Relaxed structures: Cr(110) on K-ended KMgF3(001) (cubic perovskite structure)

The metal film is strained to fit the substrate, and the learned potential PET-MAD placed it. DFT then relaxed the substrate's upper half and the film's two nearest planes, with the rest of the film rigid.

The substrate's slab alone (27 F, 9 K and 9 Mg atoms), relaxed in r2SCAN+rVV10:
45
Lattice="3.9621 3.9621 0 -7.9243 3.9621 0 0 0 30.2958" pbc="T T F"
F -3.962 1.981 5.5
F 0 1.981 5.5
F -5.943 3.962 5.5
F -1.981 3.962 5.5
F 1.981 3.962 5.5
F -3.962 5.943 5.5
Mg -1.981 1.981 5.614
Mg 1.981 1.981 5.614
Mg -1.981 5.943 5.614
K 0 0 7.501
F -1.981 1.981 7.549
F 1.981 1.981 7.549
K -3.962 3.962 7.501
K 0 3.962 7.501
F -1.981 5.943 7.549
F -3.962 1.981 9.528
Mg -1.981 1.981 9.528
F 0 1.981 9.528
Mg 1.981 1.981 9.528
F -5.943 3.962 9.528
F -1.981 3.962 9.528
F 1.981 3.962 9.528
F -3.962 5.943 9.528
Mg -1.981 5.943 9.528
K 0 0 11.509
F -1.981 1.981 11.509
F 1.981 1.981 11.509
K -3.962 3.962 11.509
K 0 3.962 11.509
F -1.981 5.943 11.509
F -3.962 1.981 13.48
Mg -1.981 1.981 13.509
F 0 1.981 13.48
Mg 1.981 1.981 13.509
F -5.943 3.962 13.48
F -1.981 3.962 13.48
F 1.981 3.962 13.48
F -3.962 5.943 13.48
Mg -1.981 5.943 13.509
K 0 0 15.407
K -3.962 3.962 15.407
K 0 3.962 15.407
F -1.981 1.981 15.475
F 1.981 1.981 15.475
F -1.981 5.943 15.475

The strained film alone (32 Cr atoms), relaxed in r2SCAN+rVV10:
32
Lattice="3.9621 3.9621 0 -7.9243 3.9621 0 0 0 30.2958" pbc="T T F"
Cr 1.15 1.549 17.654
Cr -1.326 2.045 17.654
Cr -3.803 2.54 17.654
Cr 3.131 3.53 17.654
Cr 0.655 4.026 17.654
Cr -1.822 4.521 17.654
Cr -4.298 5.016 17.654
Cr -2.317 6.997 17.654
Cr 0.159 0.559 19.749
Cr 2.14 2.54 19.749
Cr -0.336 3.035 19.749
Cr -2.812 3.53 19.749
Cr -5.288 4.026 19.749
Cr 1.645 5.016 19.749
Cr -0.831 5.511 19.749
Cr -3.307 6.007 19.749
Cr 1.15 1.549 21.843
Cr -1.326 2.044 21.843
Cr -3.803 2.54 21.843
Cr 3.131 3.53 21.843
Cr 0.655 4.025 21.843
Cr -1.822 4.521 21.843
Cr -4.298 5.016 21.843
Cr -2.317 6.997 21.843
Cr 0.159 0.559 23.926
Cr 2.14 2.54 23.926
Cr -0.336 3.035 23.926
Cr -2.812 3.53 23.926
Cr -5.289 4.025 23.926
Cr 1.645 5.016 23.926
Cr -0.831 5.511 23.926
Cr -3.307 6.007 23.926
